Relaxed structures: amorphous SiO2/HfO2 with an oxide layer of 50% Al and 50% Yb

Each slab has the added oxide between SiO2 below and HfO2 above. Learned potentials melted, quenched and relaxed it. DFT then relaxed only its middle, for up to 12 steps.

A slab (Al4Hf24O108Si24Yb4), relaxed in r2SCAN:
164
Lattice="10.5 0 0 0 10.5 0 0 0 29" pbc="T T F"
O 0.076 7.246 5.221
O 2.615 6.814 5.397
O 3.907 4.44 5.802
O 7.717 6.801 5.75
O 5.443 2.107 5.888
O 6.523 4.466 5.939
O 1.752 9.341 5.863
O 3.986 0.092 6.047
O 5.176 6.732 6.039
Si 1.427 7.761 5.973
Si 3.738 6.014 6.23
Si 9.23 7.217 6.15
O 6.92 10.473 6.233
O 9.103 8.836 6.336
Si 5.208 3.607 6.365
Si 6.545 5.991 6.506
Si 5.449 0.635 6.567
Si 2.524 10.424 6.795
O 1.488 1.186 7.021
Si 8.323 10.082 7.004
O 9.348 0.839 7.206
O 10.342 3.313 7.235
O 9.539 5.99 7.194
O 1.266 7.563 7.589
Si 0.108 1.765 7.715
O 3.376 6.123 7.815
O 5.057 3.62 7.981
Si 10.142 4.735 8.015
O 5.37 0.556 8.186
O 6.45 5.825 8.157
O 2.964 9.984 8.314
O 7.96 9.428 8.43
O 1.083 5.178 8.626
Si 2.001 6.512 8.586
Si 5.653 4.68 9.044
Si 4.172 0.146 9.192
O 0.407 1.573 9.272
O 9.407 4.336 9.389
O 7.852 1.277 9.7
O 3.378 1.374 9.934
O 6.769 3.766 9.868
Si 8.138 10.175 9.895
O 2.066 7.195 10.041
O 4.704 5.306 10.21
O 4.709 9.539 10.21
Al 1.735 1.821 10.378
O 9.627 9.736 10.464
Si 7.571 2.584 10.637
Si 10.129 3.883 10.794
O 1.152 3.379 10.948
O 7.11 9.774 11.088
O 9.007 2.857 11.356
Si 2.153 7.196 11.648
Si 5.562 9.71 11.571
O 9.986 5.187 11.712
Si 4.341 5.01 11.775
O 1.357 0.821 11.919
O 4.311 3.38 11.94
Hf 0.376 9.534 11.906
O 6.697 2.229 11.954
O 2.948 5.87 12.091
O 2.469 8.699 12.172
O 4.857 0.565 12.349
O 0.57 7.315 12.325
Si 5.228 2.167 12.586
O 5.334 8.558 12.617
O 5.353 5.631 12.877
Si 10.219 6.034 13.017
O 9.655 9.989 13.302
Al 1.683 1.455 13.548
O 8.864 6.405 13.749
O 2.535 2.896 13.92
Yb 3.888 9.034 14.005
O 0.713 5.287 14.098
O 5.211 2.39 14.19
O 0.139 2.064 14.344
O 2.272 0.155 14.53
Si 5.227 5.847 14.496
Hf 9.339 0.625 14.826
Al 0.433 3.746 14.93
O 3.858 5.008 14.912
O 4.977 7.36 15.068
Si 3.288 3.519 15.201
O 6.535 5.244 15.177
O 2.266 8.155 15.324
O 7.614 1.201 15.487
Hf 8.371 5.835 15.623
O 5.107 10.116 15.553
Hf 5.656 1.431 15.923
O 9.47 4.035 15.858
Al 1.748 9.715 15.91
O 10.419 9.95 16.012
O 1.845 3.946 16.055
Yb 1.636 6.348 16.178
O 10.074 6.901 16.181
O 7.789 7.686 16.268
O 3.962 2.686 16.414
Yb 5.97 8.476 16.73
Hf 9.444 8.452 17.31
O 2.736 9.877 17.463
O 7.823 5.216 17.686
O 3.336 5.643 17.697
O 7.715 9.679 17.752
O 1.026 7.754 17.942
O 5.693 1.218 17.977
Yb 9.4 3.796 18.026
O 0.619 5.123 17.953
Hf 2.372 3.861 18.188
O 0.812 2.543 18.442
O 0.352 9.865 18.466
O 5.747 7.372 18.616
Si 1.871 9.108 18.671
O 8.784 1.92 18.801
O 9.111 7.423 19.029
Hf 7.378 0.488 19.164
O 3.517 2.632 19.212
Hf 4.035 0.824 19.315
Hf 7.354 6.194 19.306
Hf 0.372 6.354 19.446
Hf 4.052 6.41 19.392
Hf 0.068 1.014 19.495
O 2.736 7.97 19.547
O 9.262 5.034 19.905
O 2.214 5.111 19.92
O 5.674 5.175 19.923
O 2.202 10.423 19.86
O 5.626 10.273 19.979
O 9.052 10.271 20.046
O 0.436 6.261 21.54
O 3.919 6.262 21.541
O 7.429 6.256 21.538
O 0.433 1.014 21.559
O 3.923 1.014 21.559
O 7.43 1.009 21.557
O 7.431 3.727 21.743
O 0.434 8.986 21.742
O 3.929 8.986 21.742
O 7.431 8.982 21.735
O 0.431 3.732 21.752
O 3.931 3.733 21.752
Hf 2.181 4.849 22.03
Hf 5.682 4.843 22.026
Hf 9.181 4.843 22.026
Hf 2.181 10.105 22.039
Hf 5.681 10.099 22.034
Hf 9.183 10.099 22.035
Hf 0.431 2.262 23.146
Hf 3.931 2.263 23.145
Hf 7.431 2.26 23.142
Hf 0.433 7.509 23.127
Hf 3.929 7.511 23.127
Hf 7.431 7.508 23.122
O 2.18 0.967 23.522
O 5.681 0.964 23.512
O 9.181 0.962 23.514
O 2.18 6.217 23.505
O 5.679 6.215 23.492
O 9.182 6.212 23.494
O 2.181 3.411 23.565
O 5.684 3.409 23.564
O 9.178 3.407 23.564
O 2.181 8.659 23.558
O 5.683 8.655 23.553
O 9.18 8.652 23.552

A slab (Al4Hf24O108Si24Yb4), relaxed in r2SCAN:
164
Lattice="10.5 0 0 0 10.5 0 0 0 29" pbc="T T F"
O 3.287 2.171 5.342
O 3.533 9.895 5.286
O 1.272 0.677 5.375
O 3.229 7.18 5.636
O 9.991 2.781 5.729
Si 2.821 0.724 5.889
O 2.45 4.68 5.853
O 5.011 3.895 6.03
O 9.232 0.253 6.078
Si 0.002 1.269 6.136
O 7.404 2.807 6.186
Si 3.462 3.5 6.249
Si 3.416 8.642 6.317
Si 2.376 6.126 6.547
Si 8.826 3.444 6.657
O 0.836 6.633 6.709
O 8.62 5.064 6.756
Si 6.089 3.212 7.033
O 1.993 8.897 7.113
O 4.726 8.61 7.25
O 7.237 9.408 7.204
O 6.768 6.92 7.45
Si 8.752 9.887 7.378
O 3.221 0.674 7.495
Si 0.744 7.982 7.639
O 9.786 8.64 7.55
O 0.48 1.343 7.696
O 3.233 3.182 7.848
O 5.498 1.942 7.856
Si 7.53 5.58 7.872
Si 6.188 8.374 7.868
O 6.457 4.384 8.085
O 3.021 6.167 8.062
O 9.069 2.975 8.199
Si 3.953 1.817 8.397
O 8.807 0.345 8.697
Si 9.789 1.639 8.756
O 1.129 7.581 9.183
O 8.193 5.747 9.355
O 6.071 8.715 9.42
Si 2.538 6.804 9.504
O 3.672 1.564 9.929
O 3.639 7.848 10.076
O 10.442 1.757 10.21
O 10.259 4.758 10.625
Si 4.981 8.599 10.599
Si 8.647 4.995 10.711
O 2.227 5.695 10.663
O 7.843 3.616 11.031
O 4.688 10.057 11.246
Si 4.354 1.155 11.362
O 5.697 2.038 11.457
Si 0.998 5.16 11.579
O 5.8 7.707 11.661
Yb 1.165 1.736 11.853
O 8.512 6.017 11.976
Si 7.112 2.565 12.058
O 7.969 1.264 12.447
O 3.19 1.466 12.41
O 1.361 3.827 12.455
O 0.562 6.361 12.665
Si 9.465 6.782 13.034
O 9.28 8.371 13.022
Si 5.48 7.539 13.238
O 4.221 4.295 13.285
O 6.767 3.466 13.397
O 3.889 7.671 13.418
Yb 8.062 9.964 13.443
O 0.635 0.637 13.55
O 6.16 6.101 13.618
Si 5.677 4.573 13.838
O 6.228 8.833 13.981
Yb 2.562 3.725 14.332
O 9.22 6.208 14.545
Yb 2.317 7.483 14.695
O 9.135 0.604 15.08
Si 0.282 0.925 15.078
O 5.34 0.703 15.499
O 0.824 2.446 15.5
O 5.564 4.409 15.538
O 2.481 5.515 15.517
O 5.061 7.188 15.792
Hf 5.111 9.287 15.794
O 3.488 2.588 15.896
O 3.064 9.11 15.856
Al 5.246 2.317 16.202
Al 7.953 0.7 16.347
O 0.95 0.166 16.384
O 0.697 7.264 16.393
O 7.254 9.567 16.425
O 7.111 2.226 16.541
Si 5.589 5.832 16.454
Hf 9.474 6.279 16.456
O 7.157 5.942 16.959
Hf 2.001 2.126 17.192
O 0.164 4.851 17.205
Al 2.036 9.449 17.377
Hf 2.028 5.862 17.495
O 4.543 5.623 17.709
O 2.914 0.48 17.945
O 8.736 0.643 17.909
O 8.915 7.677 17.898
O 5.175 9.19 17.913
O 5.106 2.436 18.027
O 2.695 7.758 18.038
O 2.528 3.937 18.098
O 8.494 4.128 18.147
Hf 7.264 9.137 18.394
Hf 7.221 2.541 18.537
O 0.537 2.269 18.75
Al 7.35 5.702 18.779
O 0.681 9.448 18.837
O 6.499 0.524 19.125
O 6.445 7.322 19.104
Hf 10.129 4.193 19.213
O 6.306 4.3 19.244
Hf 4.386 7.609 19.234
Hf 4.49 0.582 19.299
Hf 4.288 4.071 19.281
O 0.741 6.031 19.266
Hf 10.023 0.625 19.386
Hf 10.199 7.726 19.458
O 8.746 2.314 19.948
O 3.534 5.867 19.922
O 8.755 5.902 19.902
O 8.754 9.34 19.913
O 3.575 2.285 19.97
O 3.679 9.349 19.974
O 4.734 0.606 21.529
O 9.985 0.597 21.543
O 4.735 4.104 21.529
O 9.987 4.098 21.546
O 4.736 7.605 21.525
O 9.987 7.6 21.546
O 2.207 0.6 21.724
O 7.459 0.61 21.736
O 2.209 4.104 21.727
O 7.461 4.106 21.734
O 2.206 7.603 21.723
O 7.463 7.608 21.735
Hf 3.326 2.353 22.01
Hf 8.577 2.356 22.03
Hf 3.325 5.855 22.01
Hf 8.578 5.856 22.03
Hf 3.325 9.353 22.008
Hf 8.577 9.359 22.028
Hf 0.745 0.599 23.123
Hf 5.986 0.608 23.117
Hf 0.746 4.1 23.125
Hf 5.987 4.107 23.117
Hf 0.745 7.601 23.125
Hf 5.987 7.608 23.114
O 1.896 2.35 23.542
O 4.696 2.36 23.486
O 9.954 2.35 23.498
O 9.95 5.849 23.503
O 1.893 5.854 23.542
O 4.694 5.861 23.484
O 7.135 5.858 23.547
O 1.894 9.348 23.542
O 4.694 9.358 23.482
O 7.134 9.359 23.548
O 9.95 9.357 23.502
O 7.137 2.36 23.552

A slab (Al4Hf24O108Si24Yb4), relaxed in r2SCAN:
164
Lattice="10.5 0 0 0 10.5 0 0 0 29" pbc="T T F"
O 6.418 1.572 5.411
O 6.151 4.342 5.437
O 4.098 6.416 5.412
O 1.29 6.825 5.456
O 8.534 3.008 5.584
O 9.166 7.465 5.556
O 7.341 9.453 5.718
O 0.769 2.7 5.983
Si 6.956 3.012 5.98
O 10.021 4.987 6.046
Si 5.498 5.743 6.044
O 6.619 6.899 5.988
O 4.811 10.078 5.976
Si 6.309 0.128 6.17
Si 10.364 6.546 6.186
Si 2.75 7.057 6.151
Si 7.791 7.989 6.271
O 2.642 0.963 6.441
Si 9.867 3.431 6.391
O 2.774 8.665 6.382
Si 3.431 10.082 6.805
Si 2.055 2.389 6.939
O 3.116 3.634 6.959
O 2.64 6.227 7.545
O 6.863 2.955 7.613
O 5.06 5.32 7.551
O 6.517 0.387 7.755
O 10.346 6.828 7.797
Si 3.524 4.917 7.904
O 8.091 8.083 7.878
O 9.66 3.035 7.966
O 3.594 10.123 8.411
O 1.585 2.335 8.497
Si 6.589 1.735 8.641
Si 9.029 7.041 8.717
O 8.13 5.674 8.891
Si 0.037 2.037 9.007
O 10.259 0.399 9.187
O 5.08 1.623 9.267
O 3.401 4.607 9.524
Si 4.471 0.131 9.636
O 7.592 1.798 9.884
O 9.509 8.122 9.876
O 5.443 9.368 9.893
O 6.035 6.823 10.072
Si 7.244 5.764 10.303
Si 9.983 9.682 10.331
O 10.39 2.682 10.465
O 6.917 4.208 10.544
Si 5.361 8.081 10.879
O 3.764 0.459 11.062
Si 7.148 2.735 11.145
Si 3.464 4.431 11.12
O 3.843 7.536 11.17
O 0.851 9.334 11.185
O 8.856 10.124 11.383
O 8.048 6.431 11.542
O 3.209 2.923 11.677
O 5.792 2.184 11.797
O 4.857 4.888 11.828
Si 4.258 1.693 11.989
Si 9.932 2.999 11.961
O 2.446 5.416 12.017
O 8.348 2.713 12.211
O 10.211 4.534 12.348
O 6.002 8.534 12.274
Yb 8.105 8.479 12.437
Si 3.175 6.87 12.462
Si 0.825 8.794 12.746
O 0.323 2.23 13.067
O 2.091 7.809 13.088
O 10.055 7.858 13.102
Si 5.143 5.047 13.43
O 4.292 1.206 13.523
Yb 8.636 5.642 13.49
O 4.223 6.479 13.728
O 1.074 10.027 13.73
O 6.664 4.917 13.767
Yb 1.191 4.133 13.96
Al 0.888 1.115 14.302
O 4.166 4.144 14.381
O 7.828 7.493 14.465
Al 5.015 10.475 14.58
O 2.096 2.297 14.903
O 10.065 5.1 14.929
O 3.534 10.242 15.444
O 5.98 9.344 15.545
O 10.304 1.021 15.635
Hf 3.957 2.447 15.589
O 5.645 1.303 15.68
O 1.899 5.021 15.782
Hf 3.602 5.879 15.968
O 2.361 7.519 16.028
Yb 0.287 6.505 16.239
Hf 7.039 7.692 16.23
O 5.64 6.285 16.405
Al 2.755 9.137 16.468
O 4.298 3.99 16.926
O 8.637 6.693 17.063
Hf 5.443 0.043 17.324
Hf 10.401 0.579 17.436
O 3.826 1.549 17.455
O 9.13 9.619 17.491
O 1.452 9.799 17.454
O 3.893 9.278 17.902
O 9.7 2.451 18.008
O 6.61 8.961 17.961
O 3.557 6.135 18.082
Hf 5.511 5.161 18.241
O 0.32 6.025 18.312
O 7.216 4.049 18.417
O 6.832 0.959 18.591
Hf 8.633 5.987 18.931
O 6.704 6.507 18.996
O 1.424 1.39 19.063
Hf 3.323 2.549 19.092
Hf 8.12 9.482 19.137
Hf 8.038 2.428 19.168
O 1.805 3.943 19.241
Hf 2.522 9.868 19.223
Al 0.387 2.932 19.275
Hf 2.022 6.076 19.289
O 2.006 8.003 19.58
O 9.261 0.672 19.735
O 4.51 4.086 19.712
O 9.14 7.794 19.721
O 4.024 0.729 19.788
O 9.542 4.105 19.785
O 2.924 2.493 21.33
O 8.174 2.493 21.333
O 2.924 5.995 21.33
O 8.174 5.994 21.332
O 2.925 9.493 21.33
O 8.174 9.491 21.332
O 0.201 2.49 21.532
O 5.453 2.492 21.528
O 0.202 5.99 21.531
O 5.453 5.991 21.527
O 0.202 9.49 21.529
O 5.452 9.492 21.527
Hf 4.341 0.743 21.814
Hf 9.591 0.738 21.817
Hf 4.341 4.243 21.813
Hf 9.59 4.239 21.818
Hf 4.34 7.742 21.813
Hf 9.59 7.739 21.818
Hf 1.677 2.49 22.917
Hf 6.926 2.491 22.918
Hf 1.678 5.989 22.918
Hf 6.927 5.991 22.918
Hf 1.679 9.488 22.916
Hf 6.926 9.491 22.917
O 0.532 0.738 23.343
O 2.974 0.741 23.287
O 5.781 0.742 23.339
O 8.223 0.74 23.29
O 0.532 4.24 23.345
O 2.973 4.242 23.286
O 5.781 4.243 23.341
O 8.222 4.243 23.291
O 0.534 7.739 23.342
O 2.974 7.742 23.289
O 5.782 7.742 23.339
O 8.223 7.742 23.292

A slab (Al4Hf24O108Si24Yb4), relaxed in r2SCAN:
164
Lattice="10.5 0 0 0 10.5 0 0 0 29" pbc="T T F"
O 5.259 4.156 5.436
O 2.559 4.74 5.367
O 4.433 6.752 5.38
O 10.474 4.151 5.704
Si 4.066 5.213 5.814
O 2.59 8.597 5.813
O 5.955 1.586 5.921
O 5.133 9.379 5.876
O 7.864 3.404 6.114
O 10.284 9.016 6.092
Si 4.122 8.143 6.22
Si 6.244 3.152 6.301
Si 1.242 4.993 6.318
O 0.971 6.608 6.35
O 7.634 10.082 6.378
Si 6.064 0.06 6.535
Si 1.165 8.214 6.521
Si 9.262 3.897 6.779
Si 8.955 9.348 7.017
O 3.843 5.244 7.413
O 9.126 5.378 7.42
O 8.441 7.936 7.591
O 5.896 3.523 7.847
O 4.256 7.725 7.818
O 1.379 4.453 7.87
O 5.434 0.229 8.035
O 9.848 2.943 7.993
O 1.408 8.662 8.054
O 6.817 6.023 8.194
O 9.446 10.3 8.231
Si 8.358 6.497 8.271
Si 3.867 6.323 8.607
Si 6.134 4.733 8.908
Si 0.545 3.571 8.967
O 1.663 2.456 9.273
O 2.461 6.571 9.307
Si 1.861 8.063 9.53
Si 5.165 0.573 9.599
O 4.869 5.504 9.614
O 3.603 0.904 9.728
Si 9.847 0.011 9.768
O 8.928 6.657 9.758
O 7.23 4.125 9.89
O 0.959 0.083 10.062
O 6.185 1.695 10.165
Si 2.116 1.285 10.275
O 9.211 1.374 10.301
O 3.011 8.837 10.361
O 10.299 3.72 10.484
O 0.637 7.806 10.53
O 9.032 9.279 10.526
O 5.415 9.822 10.673
Si 9.574 7.739 10.775
Si 6.739 3.001 10.937
Si 9.499 2.555 11.376
Si 4.13 9.078 11.499
O 5.519 3.721 11.685
O 2.203 1.738 11.793
O 7.994 2.867 11.908
O 4.927 7.854 12.116
O 8.92 7.43 12.184
Yb 6.927 8.632 12.227
O 10.144 1.964 12.732
O 3.593 10.007 12.724
O 3.114 4.028 12.815
O 1.177 5.668 12.771
Si 4.664 3.761 13.014
O 6.773 6.739 13.278
O 1.417 8.196 13.436
Al 8.449 6.417 13.559
Hf 2.336 2.391 13.685
O 9.256 4.895 13.7
O 9.178 10.056 13.668
O 4.604 2.26 13.751
Si 1.882 6.719 13.834
Al 2.258 9.61 13.798
Si 10.1 0.829 13.949
O 6.489 9.704 13.944
O 1.244 0.52 13.969
Si 0.331 4.896 13.951
O 5.284 4.712 14.21
O 3.428 6.637 14.193
Al 5.211 6.62 14.196
O 0.955 3.517 14.453
Yb 4.968 0.226 14.931
O 8.961 7.388 14.91
O 0.814 6.09 15.064
O 3.107 9.624 15.337
Yb 8.038 9.3 15.354
O 9.791 1.344 15.451
O 5.805 7.45 15.623
O 6.344 1.974 15.748
O 3.162 2.286 15.701
Hf 4.941 3.328 15.795
Hf 9.87 6.855 16.634
Al 2.158 9.37 16.778
O 0.761 8.35 16.921
O 5.211 4.877 17.076
O 5.274 10.419 17.07
O 8.197 0.078 17.221
O 1.452 0.414 17.2
O 8.366 8.102 17.207
O 8.414 5.5 17.257
Hf 10.033 1.276 17.441
Yb 6.56 6.752 17.389
Hf 6.745 1.507 17.75
O 4.772 2.429 17.681
O 0.946 6.007 17.718
Hf 2.773 1.819 17.829
O 8.577 2.639 17.815
O 0.883 2.779 17.915
O 3.038 8.648 18.18
O 6.368 8.317 18.844
Hf 4.831 9.593 18.846
Hf 4.955 4.09 18.95
Hf 8.193 4.322 18.887
Hf 1.297 4.476 18.939
Hf 1.402 7.595 18.922
Hf 8.398 9.254 18.929
O 3.026 3.426 19.055
O 6.59 3.005 19.184
O 9.983 7.975 19.224
O 9.745 0.325 19.255
O 3.332 0.577 19.28
O 6.498 5.528 19.331
O 6.497 0.319 19.382
O 2.717 5.995 19.447
O 9.948 5.048 19.498
O 1.222 4.386 21.012
O 4.724 4.386 21.013
O 8.225 4.386 21.011
O 1.224 9.634 21.014
O 4.722 9.635 21.014
O 8.226 9.635 21.014
O 1.224 1.66 21.206
O 4.724 1.661 21.208
O 8.221 1.661 21.206
O 1.223 6.912 21.204
O 4.723 6.912 21.207
O 8.223 6.911 21.206
Hf 2.973 0.545 21.497
Hf 6.472 0.546 21.497
Hf 9.972 0.546 21.496
Hf 2.973 5.797 21.495
Hf 6.473 5.797 21.495
Hf 9.972 5.796 21.494
Hf 1.224 3.132 22.595
Hf 4.724 3.132 22.596
Hf 8.223 3.133 22.595
Hf 1.223 8.382 22.596
Hf 4.724 8.382 22.597
Hf 8.224 8.382 22.597
O 2.973 1.985 23.021
O 6.473 1.984 23.024
O 9.972 1.985 23.018
O 2.972 4.426 22.969
O 6.475 4.426 22.968
O 9.972 4.426 22.969
O 2.972 7.234 23.021
O 6.474 7.234 23.023
O 9.974 7.234 23.02
O 2.973 9.676 22.972
O 6.473 9.675 22.971
O 9.974 9.676 22.971

A slab (Al4Hf24O108Si24Yb4), relaxed in r2SCAN:
164
Lattice="10.5 0 0 0 10.5 0 0 0 29" pbc="T T F"
O 8.712 0.802 5.388
O 0.924 1.578 5.503
O 3.072 6.178 5.544
O 3.571 0.845 5.556
O 9.361 3.34 5.63
O 2.744 3.464 5.644
O 8.337 8.736 5.83
O 6.132 10.405 5.787
Si 9.87 1.815 5.968
O 0.664 5.128 5.952
O 8.807 6.131 6.04
O 4.128 8.732 6.014
Si 2.43 1.911 6.072
Si 7.721 10.218 6.132
Si 2.249 4.91 6.193
Si 4.583 10.281 6.313
Si 9.651 4.77 6.374
Si 3.612 7.319 6.601
Si 8.448 7.494 6.87
O 4.711 6.505 7.479
O 9.931 1.533 7.572
O 7.008 7.413 7.564
O 2.352 7.602 7.61
O 2.51 1.845 7.699
O 7.852 10.403 7.745
O 2.392 4.998 7.817
O 4.439 0.126 7.916
O 9.295 4.494 7.947
O 9.434 7.773 8.148
O 7.606 2.42 8.241
O 6.715 4.896 8.329
Si 6.062 6.389 8.339
Si 8.604 1.15 8.425
Si 2.115 6.365 8.649
Si 3.667 1.329 8.718
Si 7.96 3.932 8.699
O 4.771 2.489 9.094
O 0.639 6.287 9.233
Si 10.144 7.497 9.589
O 5.671 7.048 9.804
O 8.802 0.856 9.999
O 2.992 6.036 9.985
O 0.653 8.733 10.049
O 2.819 1.056 10.065
O 8.622 4.059 10.145
O 3.367 8.534 10.428
Si 5.106 2.725 10.685
O 9.205 7.005 10.804
Si 4.695 7.713 10.919
O 3.93 3.802 11.029
O 0.418 1.724 11.139
O 6.377 3.604 11.104
Si 1.88 8.76 11.139
Si 3.365 5.254 11.322
Si 1.911 1.202 11.394
Si 9.384 1.247 11.48
O 5.216 1.33 11.466
Si 7.91 3.819 11.553
O 5.44 8.787 11.906
O 4.362 6.424 11.962
O 1.913 10.181 11.957
O 8.555 2.486 12.16
O 1.713 7.661 12.26
O 8.064 5.142 12.427
Si 8.886 6.564 12.375
O 2.544 2.146 12.544
Al 5.275 0.048 12.609
O 9.307 0.089 12.556
O 2.415 4.9 12.628
O 7.934 7.691 12.944
O 10.135 6.427 13.354
Al 6.488 8.371 13.384
Si 2.731 3.452 13.452
O 6.596 10.081 13.71
Al 0.763 7.646 13.779
O 4.144 0.104 13.891
O 4.223 3.816 14.011
Yb 3.67 6.24 14.226
O 0.297 9.258 14.35
Al 9.549 10.497 14.286
O 5.538 7.3 14.433
O 1.645 3.459 14.646
O 2.181 7.482 14.805
Yb 2.456 9.804 14.803
O 10.029 1.691 14.859
Si 0.921 2.275 15.524
Yb 5.716 0.097 15.675
O 7.032 2.277 15.745
Hf 5.455 3.526 15.705
O 8.475 10.435 15.72
O 1.89 1.057 15.764
O 4.338 5.498 16.114
O 4.415 1.927 16.162
O 3.925 9.265 16.209
O 6.874 4.962 16.319
Hf 6.066 6.855 16.37
O 6.901 8.631 16.466
Hf 8.8 1.838 16.729
O 0.234 2.979 16.846
O 9.781 7.715 17.441
Hf 8.624 9.293 17.484
O 10.168 0.248 17.617
O 5.251 3.665 17.79
O 5.222 0.166 17.883
O 4.809 7.332 17.954
Hf 3.957 1.947 18.136
O 8.661 3.461 18.121
Hf 3.695 9.174 18.134
O 7.757 0.84 18.152
Yb 3.625 5.269 18.214
O 7.332 6.439 18.204
Hf 7.033 4.5 18.345
O 1.552 5.673 18.253
O 2.537 3.342 18.432
O 2.658 0.455 18.539
Hf 0.478 3.833 18.738
O 1.936 8.483 18.68
Hf 0.371 7.205 18.958
Hf 0.777 0.148 19.222
O 7.427 8.969 19.152
Hf 6.427 0.245 19.477
Hf 6.198 7.395 19.523
O 0.189 2.028 19.689
O 10.05 5.433 19.703
O 5.361 5.493 19.697
O 5.143 1.855 19.769
O 4.968 9.064 19.817
O 10.147 9.05 19.773
O 8.518 0.247 21.383
O 3.266 0.253 21.384
O 3.267 3.74 21.375
O 8.521 3.759 21.375
O 3.272 7.23 21.381
O 8.524 7.258 21.373
O 0.545 0.249 21.589
O 5.79 0.251 21.578
O 5.795 3.749 21.562
O 0.543 3.752 21.576
O 5.797 7.246 21.564
O 0.551 7.253 21.573
Hf 4.675 2.001 21.865
Hf 9.932 2.002 21.867
Hf 4.676 5.496 21.859
Hf 9.931 5.504 21.86
Hf 4.683 8.995 21.862
Hf 9.931 8.999 21.872
Hf 2.016 0.247 22.972
Hf 7.263 0.251 22.963
Hf 2.015 3.748 22.964
Hf 7.26 3.754 22.955
Hf 2.015 7.244 22.966
Hf 7.265 7.249 22.955
O 3.305 2.001 23.341
O 8.551 2.008 23.329
O 3.305 5.487 23.335
O 8.552 5.508 23.326
O 3.307 8.991 23.329
O 8.555 9 23.338
O 0.864 2.002 23.397
O 6.113 2.007 23.388
O 0.862 5.502 23.393
O 6.11 5.5 23.384
O 0.867 8.994 23.402
O 6.116 8.997 23.387

A slab (Al4Hf24O108Si24Yb4), relaxed in r2SCAN:
164
Lattice="10.5 0 0 0 10.5 0 0 0 29" pbc="T T F"
O 4.519 5.859 5.291
O 6.736 7.377 5.43
O 4.384 8.617 5.392
O 4.951 3.143 5.625
O 5.227 0.574 5.827
O 8.844 5.83 5.768
Si 5.155 7.275 5.814
O 8.979 3.137 5.967
O 2.621 10.382 6.08
O 0.638 4.596 6.224
Si 4.517 4.554 6.282
Si 4.161 9.939 6.299
Si 8.043 7.101 6.365
O 9.036 8.365 6.427
O 8.569 0.456 6.473
O 1.422 2.11 6.535
Si 9.541 4.578 6.484
Si 5.426 1.963 6.642
Si 8.461 1.982 6.989
O 3.075 4.313 6.975
Si 1.598 0.597 7.115
Si 1.624 3.633 7.089
O 6.899 2.22 7.208
Si 9.264 9.726 7.263
O 0.322 10.137 7.308
O 5.689 4.797 7.389
O 5.017 7.252 7.44
O 7.51 6.721 7.862
O 4.37 9.854 7.938
O 4.508 1.939 7.996
O 9.303 4.631 8.117
Si 6.006 6.187 8.161
O 9.339 2.092 8.37
O 2.257 0.732 8.594
O 1.1 3.578 8.642
O 8.564 9.489 8.73
Si 3.866 0.668 8.78
Si 10.008 3.449 9.002
O 5.806 5.826 9.705
O 4.255 0.736 10.327
Si 8.01 9.406 10.263
O 7.549 7.855 10.449
O 6.918 3.312 10.637
O 9.928 3.506 10.568
O 6.703 10.304 10.705
Si 6.101 4.668 10.806
Si 5.201 10.449 11.383
O 9.156 9.685 11.46
O 4.767 4.484 11.64
O 7.339 5.467 11.713
Si 7.603 7.049 11.837
O 4.505 9.057 11.79
Yb 8.539 3.582 12.003
O 2.007 3.8 12.458
O 9.073 7.294 12.477
O 5.103 0.977 12.692
Yb 3.905 3.046 12.699
Si 9.449 8.834 12.832
O 6.553 7.667 12.895
Al 4.801 8.047 13.164
Si 0.791 4.033 13.447
O 9.919 4.916 13.368
O 0.443 8.85 13.483
O 0.057 2.538 13.639
O 7.713 3.444 13.977
O 4.226 6.745 14.107
O 8.454 9.215 14.083
Al 5.154 0.428 14.421
O 5.09 3.65 14.435
O 5.408 9.207 14.418
Al 6.979 8.255 14.656
Si 6.498 2.942 14.923
O 1.514 4.468 14.861
Si 0.994 8.533 14.986
O 3.675 1.08 15.108
O 6.383 1.382 15.159
Si 10.276 2.083 15.176
O 7.167 6.551 15.204
O 9.09 1.059 15.251
Yb 8.645 4.979 15.262
O 1.371 6.999 15.279
O 2.289 9.447 15.27
Yb 5.198 5.612 15.483
O 1.12 1.361 15.695
Al 8.757 9.996 15.821
Si 2.419 0.467 15.875
Si 1.809 5.585 15.962
O 10.015 3.42 16.09
O 10.333 9.018 16.063
O 6.917 3.884 16.204
O 7.28 9.104 16.202
O 3.297 5.196 16.495
O 1.002 5.513 17.4
O 2.486 0.237 17.51
O 8.699 5.067 17.778
O 8.821 10.302 17.752
O 5.378 5.089 17.885
O 5.202 7.787 17.908
O 5.258 2.572 17.993
O 1.82 2.916 18.011
O 1.796 8.086 18.045
O 5.27 10.273 17.974
O 8.716 2.555 18.13
Hf 3.671 3.84 18.134
Hf 10.392 3.801 18.143
O 8.758 7.791 18.08
Hf 10.405 8.951 18.189
Hf 6.964 9.065 18.182
Hf 7.021 3.802 18.282
Hf 3.621 9.125 18.367
O 0.243 0.046 19.362
Hf 8.84 1.111 19.436
Hf 1.875 1.342 19.403
O 3.343 5.315 19.422
Hf 8.737 6.342 19.445
Hf 5.274 6.436 19.421
Hf 1.663 6.488 19.391
Hf 5.319 1.164 19.465
O 7.111 0.018 19.632
O 0.022 5.239 19.65
O 7.027 5.246 19.732
O 3.485 0.022 19.794
O 0.072 2.505 19.875
O 6.968 2.507 19.934
O 3.563 2.574 19.883
O 0.018 7.773 19.891
O 3.551 7.771 19.909
O 6.94 7.76 19.858
O 1.777 6.629 21.531
O 5.27 6.624 21.535
O 8.769 6.626 21.532
O 1.781 1.373 21.556
O 5.273 1.371 21.557
O 8.768 1.371 21.558
O 1.777 3.9 21.741
O 8.773 3.897 21.747
O 1.779 9.156 21.729
O 5.282 9.154 21.732
O 8.777 9.155 21.73
O 5.273 3.897 21.751
Hf 0.025 2.785 22.039
Hf 3.524 2.782 22.043
Hf 7.022 2.783 22.044
Hf 0.028 8.039 22.009
Hf 3.529 8.037 22.011
Hf 7.027 8.036 22.014
Hf 1.78 0.115 23.133
Hf 5.28 0.115 23.136
Hf 8.778 0.115 23.135
Hf 1.776 5.378 23.12
Hf 5.273 5.378 23.127
Hf 8.774 5.377 23.122
O 0.027 1.411 23.509
O 3.526 1.409 23.518
O 7.022 1.411 23.519
O 0.024 6.669 23.481
O 3.522 6.669 23.488
O 7.022 6.67 23.49
O 0.029 9.467 23.547
O 3.531 9.465 23.547
O 0.027 4.23 23.556
O 3.521 4.227 23.564
O 7.025 4.23 23.562
O 7.031 9.466 23.553
